Relaxed structures from a DFT study of interstitial Na in B4C (Cm)

They can include metastable forms and reference structures, such as a clean host or a free molecule. Learned potentials proposed many of the starting structures, and made any amorphous part.

A periodic cell (B96C24Na, net moment 1 μB), relaxed in r2SCAN with forces of up to 0.14 eV/Å left:
121
Lattice="-4.8622 0 8.8409 -8.7521 -5.594 -0.0004 8.7521 -5.594 0.0004" pbc="T T T"
B -8.74 -5.593 0.014
Na -0.936 -2.261 0.062
B 0.868 -9.741 0.514
B -3.506 -6.98 0.508
B 0.847 -7.016 0.498
B 5.326 -7.011 0.522
B -3.589 -4.266 0.484
B 5.253 -4.262 0.515
B 0.894 -4.157 0.476
B 0.995 -1.401 0.497
B -1.992 -9.296 1.335
B -1.999 -7.495 1.325
B -6.339 -6.486 1.348
B 2.363 -6.494 1.313
B -6.369 -4.684 1.335
B 2.375 -4.697 1.323
B -2.09 -3.647 1.318
B -0.55 -10.246 1.44
B -4.938 -7.494 1.416
B 3.779 -7.472 1.387
B -0.593 -6.481 1.402
B -0.608 -4.643 1.385
B -4.982 -3.706 1.413
B 3.804 -3.714 1.415
B -0.575 -0.8 1.591
B -2.049 -1.66 1.676
B 0.924 -6.998 2.236
B -3.451 -4.22 2.241
B 0.928 -4.155 2.239
B 0.964 -9.743 2.262
B -7.781 -7.001 2.27
B -3.431 -6.977 2.255
B 5.216 -6.954 2.329
B 5.317 -4.222 2.26
B -2.558 -8.396 2.774
B -6.907 -5.581 2.781
B 1.795 -5.587 2.759
B -2.611 -2.787 2.82
B -4.355 -8.4 2.886
B -8.681 -5.554 2.934
B 0.004 -5.582 2.868
B -4.397 -2.8 2.881
C 1.062 -8.367 3.058
C -3.293 -5.599 3.069
C 5.415 -5.554 3.128
C 1.065 -2.789 3.083
B -0.277 -8.391 3.549
B -4.632 -5.606 3.538
B -0.288 -2.816 3.546
B 4.076 -5.599 3.576
C -1.612 -8.406 4.065
C -5.964 -5.619 4.057
C 2.728 -5.607 4.056
C -1.619 -2.826 4.078
C -5.105 -2.817 4.339
C -5.082 -8.409 4.378
B 1.937 -8.403 4.363
C -9.447 -5.595 4.385
B -2.431 -5.611 4.388
C -0.705 -5.605 4.367
B 1.936 -2.815 4.405
B -2.43 -0.01 4.406
B -1.567 -9.764 4.93
B -5.943 -6.974 4.925
B -1.565 -7.046 4.919
B 2.792 -6.968 4.908
B -5.935 -4.256 4.887
B 2.804 -4.256 4.929
B -1.556 -4.182 4.927
B -1.555 -1.452 4.919
B -4.434 -7.514 5.743
B -8.803 -6.509 5.741
B -0.061 -6.518 5.737
B -8.812 -4.716 5.735
B -0.049 -4.725 5.741
B -4.425 -3.726 5.692
B -4.433 -1.913 5.688
B -3.005 -10.302 5.838
B -4.433 -9.32 5.752
B -7.385 -7.501 5.833
B 1.354 -7.511 5.792
B -3.011 -6.514 5.823
B -3.003 -4.704 5.812
B -7.392 -3.748 5.759
B 1.365 -3.726 5.838
B -3.003 -0.927 5.823
B -5.865 -4.246 6.629
B -5.871 -1.419 6.64
B -1.493 -9.78 6.672
B -5.874 -6.99 6.671
B -1.502 -7.032 6.665
B 2.88 -4.253 6.685
B -1.477 -4.198 6.667
B -1.479 -1.437 6.665
B -4.906 -2.838 7.078
B -5.001 -8.411 7.194
B -9.364 -5.609 7.189
B -0.619 -5.622 7.195
B -6.929 -2.903 7.184
B -6.79 -8.412 7.309
B -11.155 -5.602 7.306
B -2.419 -5.605 7.294
C -1.425 -8.405 7.479
C -5.759 -5.604 7.478
C 3.009 -5.648 7.525
C -1.265 -2.818 7.468
B -2.597 -2.809 7.906
B -2.756 -8.385 7.966
B -7.097 -5.609 7.981
B 1.656 -5.616 8.001
C -3.921 -2.799 8.417
C -4.076 -8.385 8.498
C -8.435 -5.634 8.49
C 0.318 -5.621 8.49
C -7.72 -2.96 8.627
C -7.496 -8.408 8.806
B -0.57 -8.413 8.809
C -11.866 -5.571 8.804
B -4.888 -5.583 8.803
C -3.145 -5.597 8.783
B -0.462 -2.822 8.822

A periodic cell (B96C24Na, charge -1), relaxed in r2SCAN with forces of up to 0.16 eV/Å left:
121
Lattice="-4.8622 0 8.8409 -8.7521 -5.594 -0.0004 8.7521 -5.594 0.0004" pbc="T T T"
B -4.36 -8.384 0.004
C -7.035 -5.593 0.005
B -4.362 -2.818 0.038
C -2.634 -2.8 0.01
B -0.014 -0.001 0.028
B 0.856 -9.744 0.541
B 0.863 -7.024 0.494
B 5.247 -6.951 0.535
B -3.501 -6.949 0.543
B 5.265 -4.223 0.533
B 0.911 -4.141 0.451
B -3.488 -4.24 0.561
B 0.858 -1.438 0.555
B 2.387 -6.498 1.292
B 2.417 -4.682 1.27
B -0.541 -4.629 1.315
B -1.99 -9.28 1.363
B -4.952 -7.478 1.44
B -1.994 -7.479 1.359
B 3.805 -7.49 1.433
B -6.4 -6.512 1.381
B -0.573 -6.466 1.404
B -6.38 -4.702 1.368
B -1.982 -3.673 1.365
B 3.824 -3.698 1.414
B -2.001 -1.886 1.367
B -0.578 -10.277 1.454
B -4.942 -3.718 1.465
B -0.584 -0.905 1.461
B 0.952 -6.993 2.203
B 1.021 -4.11 2.163
B 0.932 -9.764 2.298
B -3.434 -6.963 2.294
B 5.309 -6.962 2.284
B -3.419 -4.221 2.307
B 5.323 -4.213 2.277
B 0.889 -1.46 2.33
B 1.875 -5.55 2.673
B 0.001 -5.417 2.718
B -2.57 -8.392 2.816
B -6.947 -5.609 2.811
B -2.563 -2.769 2.832
B -4.368 -8.396 2.901
B -8.743 -5.606 2.935
B -4.359 -2.804 2.915
C 1.043 -8.362 3.12
C -3.277 -5.598 3.134
C 5.469 -5.583 3.109
C 0.938 -2.849 3.112
B -0.319 -8.443 3.595
B -4.615 -5.614 3.621
B 4.131 -5.597 3.569
B -0.439 -3.309 3.689
C -1.645 -8.438 4.113
C -5.977 -5.615 4.086
C 2.791 -5.608 4.057
C -0.656 -4.867 4.092
C -1.713 -2.667 4.153
C -5.108 -8.41 4.382
Na 0.805 -6.405 4.353
C -9.458 -5.591 4.43
B -2.257 -5.581 4.386
C -5.074 -2.821 4.414
B 1.867 -2.833 4.401
B -2.445 -11.167 4.455
B -6.8 -2.84 4.459
B -5.968 -6.99 4.929
B 2.806 -4.239 4.94
B -1.567 -9.768 4.981
B 2.863 -6.998 4.975
B -5.929 -4.268 4.961
B -1.715 -4 4.978
B -1.575 -1.381 4.955
B -1.529 -7.133 5.081
B -4.445 -7.505 5.73
B -0.086 -4.728 5.712
B -4.439 -9.303 5.771
B -8.816 -6.503 5.784
B -2.984 -6.547 5.819
B -8.809 -4.71 5.798
B -4.42 -3.729 5.784
B -4.414 -1.914 5.786
B -3.014 -10.279 5.888
B -7.404 -7.505 5.851
B -3.013 -4.721 5.872
B -7.362 -3.755 5.892
B 1.35 -3.734 5.88
B -3.007 -0.896 5.884
B 1.366 -7.596 6.04
B -0.166 -6.762 6.066
B -5.876 -6.993 6.671
B -5.845 -4.254 6.706
B -10.249 -4.194 6.73
B -1.494 -4.184 6.692
B 2.881 -4.237 6.696
B -5.85 -1.403 6.73
B -1.492 -1.425 6.71
B -1.621 -7.083 6.822
B -4.999 -8.398 7.202
B -9.371 -5.606 7.239
B -0.636 -5.637 7.227
B -4.962 -2.817 7.223
B -6.787 -8.397 7.325
B -2.431 -5.606 7.326
B -11.173 -5.605 7.357
B -6.738 -2.851 7.388
C -5.735 -5.629 7.496
C 3.011 -5.611 7.538
C -1.331 -2.806 7.53
C -1.375 -8.483 7.616
B -2.715 -8.367 8.023
B -7.074 -5.609 7.99
B 1.655 -5.593 7.987
B -2.672 -2.781 7.976
C -4.069 -8.391 8.498
C -8.403 -5.589 8.522
C 0.326 -5.578 8.518
C -4.007 -2.766 8.483
C -7.496 -8.384 8.827
B -4.857 -5.59 8.795
C -3.138 -5.582 8.768

A periodic cell (B96C24Na, charge -1), relaxed in r2SCAN with forces of up to 0.24 eV/Å left:
121
Lattice="-4.8622 0 8.8409 -8.7521 -5.594 -0.0004 8.7521 -5.594 0.0004" pbc="T T T"
B -8.731 -5.599 0.014
B 4.374 -2.828 0.015
B -3.455 -4.272 0.437
B 0.894 -9.768 0.54
B 0.885 -7.058 0.52
B -3.516 -6.982 0.544
B 5.241 -6.978 0.497
B 5.236 -4.274 0.54
B 0.892 -4.189 0.493
B 0.882 -1.462 0.502
B -1.952 -3.732 1.245
B -6.366 -6.532 1.341
B 2.388 -6.529 1.342
B -6.346 -4.741 1.341
B 2.393 -4.732 1.329
B -4.903 -3.774 1.306
B -1.984 -1.91 1.279
B -0.56 -10.292 1.442
B -2.009 -9.326 1.368
B -4.954 -7.515 1.441
B -2.02 -7.51 1.364
B 3.809 -7.54 1.386
B -0.574 -6.53 1.418
B -0.548 -4.711 1.381
B 3.802 -3.738 1.444
B -0.562 -0.923 1.416
B -3.343 -4.299 2.15
B 0.952 -4.198 2.238
B -3.432 -1.432 2.239
B -3.487 -6.963 2.316
B 0.947 -7.042 2.268
B 5.292 -4.276 2.309
B -7.788 -4.193 2.283
B 0.951 -1.452 2.252
B -4.36 -2.971 2.714
B -2.467 -2.862 2.65
B -2.572 -8.414 2.798
B -6.93 -5.646 2.805
B 1.802 -5.605 2.783
B -4.364 -8.419 2.92
B -8.722 -5.611 2.892
B 0.011 -5.609 2.87
C 1.105 -8.409 3.105
C -3.438 -5.567 3.095
C 1.148 -2.831 3.067
C 5.377 -5.675 3.157
B -0.181 -2.832 3.513
B -0.235 -8.403 3.588
B -4.817 -5.107 3.672
B 4.035 -5.776 3.77
C -1.508 -2.816 4.016
C -1.591 -8.399 4.066
C -6.088 -5.76 4.129
C 2.669 -5.541 4.091
C -5.05 -3.554 4.068
C -5.071 -8.422 4.414
B -11.171 -5.597 4.441
C -9.436 -5.589 4.389
B -2.498 -5.594 4.375
C -0.721 -5.605 4.358
B -6.628 -2.843 4.352
B 1.946 -2.841 4.436
Na -3.41 -2.283 4.507
B -1.545 -9.747 4.939
B -5.945 -7.039 4.937
B -1.575 -7.028 4.907
B -1.542 -4.186 4.91
B -1.455 -1.413 4.936
B 2.852 -6.851 5.014
B -6.102 -4.433 4.953
B 2.813 -4.238 4.96
B -0.056 -6.51 5.71
B -4.494 -3.773 5.703
B -4.425 -9.306 5.775
B -4.43 -7.512 5.761
B 1.403 -7.471 5.785
B -8.768 -6.499 5.773
B -3.012 -6.513 5.83
B -8.789 -4.686 5.763
B -3.014 -4.699 5.849
B -0.049 -4.715 5.752
B -7.388 -3.69 5.849
B -2.969 -10.247 5.871
B -7.372 -7.518 5.866
B 1.369 -3.724 5.874
B -4.539 -1.567 6.005
B -2.989 -0.796 6.004
B -1.455 -9.754 6.688
B -10.209 -7.015 6.703
B -5.859 -6.994 6.691
B -1.484 -7.02 6.651
B -5.873 -4.238 6.672
B -1.484 -4.181 6.673
B 2.885 -4.22 6.712
B 2.767 -6.918 6.778
B -4.984 -8.405 7.219
B -9.327 -5.597 7.206
B -0.612 -5.613 7.185
B -4.989 -2.768 7.158
B -6.788 -8.407 7.344
B -2.398 -5.615 7.302
B -6.79 -2.803 7.296
B -11.1 -5.562 7.366
C -1.347 -8.38 7.48
C -5.709 -5.614 7.511
C -1.348 -2.808 7.516
C 3.007 -5.532 7.595
B -2.687 -8.398 7.973
B -7.045 -5.648 7.974
B 1.667 -5.631 8.012
B -2.7 -2.823 7.972
C -4.018 -8.417 8.502
C -8.382 -5.649 8.473
C 0.315 -5.618 8.486
C -4.04 -2.827 8.47
C -7.514 -8.422 8.835
C -11.863 -5.607 8.826
B -4.841 -5.628 8.818
C -3.113 -5.625 8.8
B -9.219 -2.823 8.779
C -7.501 -2.821 8.751

A periodic cell (B252C63Na, charge +1), relaxed in r2SCAN with forces of up to 0.12 eV/Å left:
316
Lattice="1.4589 0 13.2618 -10.6971 -8.391 -4.4211 10.6971 -8.391 4.4211" pbc="T T T"
B -8.299 -9.276 -3.098
B -8.312 -7.479 -3.085
B -5.373 -9.766 -2.148
B -5.375 -7.015 -2.147
B -4.499 -11.188 -1.63
B -8.863 -8.385 -1.638
B -4.503 -5.592 -1.634
B -6.289 -11.188 -1.515
B -6.298 -5.592 -1.516
C -5.241 -8.391 -1.323
B -2.213 -5.602 -0.855
B -2.228 -11.188 -0.839
B -6.583 -8.389 -0.848
C -3.562 -11.188 -0.33
C -7.921 -8.389 -0.342
C -3.552 -5.598 -0.347
C -2.647 -2.797 -0.057
C -2.648 -13.99 -0.02
B -0.028 -11.187 0.014
B -4.378 -8.388 0.003
C -2.648 -8.387 -0.02
B 0.868 -15.342 0.523
B -3.507 -12.552 0.529
B 0.85 -12.622 0.537
B -3.508 -9.824 0.529
B 0.851 -9.753 0.537
B -7.856 -9.748 0.525
B -7.879 -7.03 0.525
B -3.505 -6.953 0.525
B 0.867 -7.034 0.524
B -3.502 -4.239 0.505
B 0.889 -4.163 0.508
B 0.888 -1.431 0.508
B -1.994 -14.892 1.347
B -1.999 -13.089 1.349
B 2.368 -12.089 1.349
B 2.368 -10.287 1.349
B -1.999 -9.287 1.35
B -1.993 -7.484 1.347
B -6.371 -6.493 1.346
B 2.385 -6.506 1.336
B 2.398 -4.709 1.323
B -1.979 -3.705 1.291
B -1.979 -1.889 1.291
B -0.568 -15.881 1.434
B -0.586 -12.097 1.446
B -6.353 -10.286 1.351
B -0.586 -10.278 1.446
B -4.945 -9.295 1.439
B -4.949 -7.478 1.436
B -0.568 -6.495 1.434
B -0.555 -4.679 1.42
B -0.555 -0.916 1.419
B 0.951 -15.358 2.27
B -3.431 -12.566 2.276
B 0.935 -12.61 2.282
B 5.318 -12.562 2.27
B -7.794 -9.765 2.272
B -3.432 -9.81 2.277
B 0.935 -9.766 2.281
B 5.317 -9.814 2.271
B -7.808 -7.016 2.275
B -3.432 -6.964 2.275
B 0.95 -7.018 2.271
B 5.323 -6.97 2.274
B -3.413 -4.213 2.258
B 0.982 -4.178 2.251
B 5.323 -4.219 2.274
B 0.982 -1.417 2.251
B -2.444 -2.797 2.692
B -2.557 -13.989 2.794
B 1.811 -11.188 2.796
B -2.557 -8.387 2.794
B 6.195 -8.393 2.787
B 1.834 -5.601 2.783
B 0.013 -11.188 2.913
B -4.353 -8.387 2.907
B 4.399 -8.392 2.905
B 0.04 -5.593 2.897
C 1.247 -2.797 3.039
C 1.074 -13.988 3.1
C -3.301 -11.188 3.099
C 5.446 -11.188 3.093
C -7.675 -8.391 3.098
C 1.074 -8.388 3.1
C -3.307 -5.58 3.101
C 5.456 -5.595 3.098
B -0.081 -2.796 3.447
B -0.269 -13.976 3.573
B -4.642 -11.188 3.579
B 4.101 -11.188 3.567
B -9.015 -8.388 3.58
B -0.269 -8.4 3.573
B 8.484 -8.383 3.566
B -4.656 -5.6 3.575
B 4.114 -5.596 3.573
C -1.391 -2.797 3.977
C -1.606 -13.983 4.082
C -5.979 -11.188 4.087
C 2.767 -11.188 4.081
C -1.606 -8.394 4.082
C 7.145 -8.387 4.073
C -5.994 -5.589 4.09
C 2.776 -5.597 4.079
B 1.944 -13.985 4.421
C 3.677 -13.985 4.397
B -2.435 -11.188 4.422
C -0.702 -11.189 4.403
B 6.325 -11.188 4.401
B -6.809 -8.39 4.421
C -5.076 -8.389 4.397
B 1.944 -8.39 4.421
C 3.677 -8.392 4.397
B -2.428 -5.594 4.42
C -0.678 -5.614 4.39
B 6.319 -5.596 4.424
B 1.999 -2.797 4.415
C 3.713 -2.798 4.41
B -1.562 -12.623 4.948
B 2.816 -12.548 4.944
B -5.936 -9.826 4.945
B -1.561 -9.754 4.947
B 2.815 -9.829 4.945
B 7.196 -9.746 4.926
B -5.937 -6.956 4.947
B -1.554 -7.038 4.942
B 2.819 -6.956 4.945
B 7.191 -7.032 4.947
B -1.435 -4.191 4.9
B 2.84 -4.237 4.947
B -0.04 -15.869 5.768
B 4.325 -13.085 5.763
B -0.052 -12.089 5.769
B 5.752 -12.102 5.833
B -0.052 -10.288 5.769
B 5.753 -10.275 5.834
B -4.426 -9.29 5.764
B 4.325 -9.292 5.763
B -4.427 -7.491 5.764
B 4.326 -7.492 5.767
B -0.04 -6.507 5.768
B -0.011 -4.709 5.775
B 1.395 -3.706 5.846
B 4.344 -3.699 5.772
B 1.395 -1.89 5.846
B -0.011 -0.885 5.775
B 1.377 -14.89 5.855
B 1.372 -13.076 5.854
B -3.006 -12.097 5.854
B -3.006 -10.279 5.854
B -7.379 -9.3 5.851
B 1.372 -9.3 5.853
B -7.383 -7.481 5.855
B 1.377 -7.487 5.856
B -2.995 -6.515 5.853
B 5.748 -6.507 5.856
B -3.019 -4.731 5.894
B 5.753 -4.69 5.861
B -1.491 -12.609 6.696
B 2.885 -12.562 6.694
B -5.861 -9.813 6.693
B -1.49 -9.767 6.694
B 2.885 -9.815 6.694
B 7.285 -9.772 6.679
B -5.865 -6.97 6.694
B -1.475 -7.024 6.693
B 2.89 -6.969 6.695
B 7.264 -7.02 6.697
B -1.47 -4.172 6.679
B 2.903 -4.22 6.694
B 3.761 -13.983 7.212
B -0.621 -11.188 7.214
B -4.986 -8.391 7.211
B 3.761 -8.394 7.211
B -0.6 -5.599 7.213
B 3.778 -2.797 7.215
B 1.964 -13.983 7.327
B -2.414 -11.188 7.324
B 6.289 -11.188 7.27
B -6.783 -8.39 7.319
B 1.964 -8.393 7.327
B 10.737 -8.392 7.318
B -2.395 -5.601 7.329
B 6.344 -5.597 7.328
B 1.979 -2.797 7.319
C -1.362 -13.985 7.52
C -5.726 -11.188 7.517
C 2.977 -11.188 7.521
C -1.361 -8.393 7.52
C 7.39 -8.405 7.521
C -5.765 -5.612 7.544
C 3.023 -5.594 7.519
C -1.369 -2.798 7.511
B 1.632 -11.188 7.989
B -2.703 -8.399 8
B 6.041 -8.385 7.996
B 1.683 -5.598 8.001
C 0.308 -11.188 8.517
C -4.042 -8.391 8.504
C 4.703 -8.396 8.511
C 0.342 -5.598 8.502
B -0.497 -13.986 8.844
C 1.236 -13.983 8.82
B -4.861 -11.188 8.841
C -3.129 -11.189 8.817
C 5.471 -11.185 8.812
B -9.231 -8.39 8.833
C -7.501 -8.381 8.806
B -0.496 -8.389 8.844
C 1.236 -8.394 8.82
B 8.269 -8.392 8.84
C 10.019 -8.372 8.811
B -4.868 -5.595 8.844
C -3.131 -5.595 8.815
B 3.888 -5.595 8.842
C 5.621 -5.598 8.818
B -0.486 -2.796 8.834
C 1.247 -2.798 8.806
B 3.82 -11.187 8.854
Na 7.54 -11.195 9.151
B 9.26 -9.795 9.321
B 0.38 -15.42 9.367
B -3.99 -12.623 9.366
B 0.365 -12.55 9.372
B 4.696 -12.634 9.39
B -3.989 -9.754 9.365
B 0.364 -9.826 9.373
B 4.695 -9.741 9.39
B -3.993 -7.031 9.366
B 0.381 -6.956 9.367
B 4.759 -7.029 9.37
B 9.143 -6.948 9.362
B -3.994 -4.161 9.367
B 0.387 -4.234 9.359
B 4.763 -4.159 9.366
B 0.388 -1.36 9.358
B 1.887 -14.885 10.19
B 1.86 -13.087 10.195
B -2.483 -12.089 10.185
B -2.482 -10.287 10.184
B 1.86 -9.289 10.195
B 1.888 -7.491 10.19
B -2.484 -6.491 10.183
B 6.271 -6.495 10.186
B -2.482 -4.691 10.18
B 6.271 -4.695 10.184
B 1.896 -3.698 10.177
B 1.897 -1.897 10.177
B -1.067 -14.898 10.274
B -1.072 -13.082 10.278
B 6.136 -12.167 10.316
B 3.252 -12.097 10.295
B -5.43 -10.277 10.272
B 3.251 -10.28 10.296
B 6.135 -10.211 10.312
B -1.072 -9.294 10.278
B 7.679 -9.259 10.31
B -1.066 -7.478 10.275
B 7.701 -7.473 10.273
B -5.433 -6.5 10.276
B 3.314 -6.504 10.276
B 3.318 -4.685 10.273
B -1.057 -3.707 10.265
B -1.057 -1.887 10.265
B 0.449 -15.41 11.116
B 0.436 -12.565 11.122
B 0.436 -9.811 11.123
B 9.226 -9.814 11.101
B 0.45 -6.966 11.115
B 4.831 -7.014 11.117
B 9.221 -6.962 11.114
B 0.461 -4.22 11.107
B 4.836 -4.171 11.113
B 0.462 -1.375 11.107
B 4.74 -12.621 11.162
B 4.741 -9.755 11.161
B 1.314 -13.986 11.637
B 1.314 -8.39 11.637
B 10.097 -8.387 11.633
B 5.711 -5.594 11.632
B 1.336 -2.797 11.623
B -0.477 -13.989 11.748
B 5.637 -11.188 11.687
B -0.477 -8.386 11.749
B 8.301 -8.386 11.749
B 3.914 -5.594 11.74
B -0.462 -2.797 11.726
B 3.839 -11.188 11.776
C 0.572 -11.188 11.946
C 0.59 -5.591 11.938
C 4.932 -8.373 11.965
B 3.593 -14 12.444
B 7.987 -11.188 12.434
B 3.593 -8.376 12.444
B 7.994 -5.587 12.421
B 3.627 -2.797 12.407
C 2.252 -13.978 12.931
C 6.641 -11.188 12.929
C 2.252 -8.398 12.931
C 11.038 -8.387 12.923
C 6.655 -5.594 12.925
C 2.288 -2.797 12.912
C 7.566 -8.391 13.235
C 3.196 -5.605 13.227
C 3.153 -11.188 13.255
B 5.829 -8.388 13.265
B 1.465 -5.594 13.255
B 6.702 -9.824 13.788
B 6.706 -6.954 13.787
B 8.214 -9.295 14.601
B 8.214 -7.494 14.603
B 5.257 -13.076 14.696
B 5.257 -9.3 14.695
B 5.265 -7.484 14.697
B 5.267 -3.708 14.692
C 11.287 -8.395 16.359
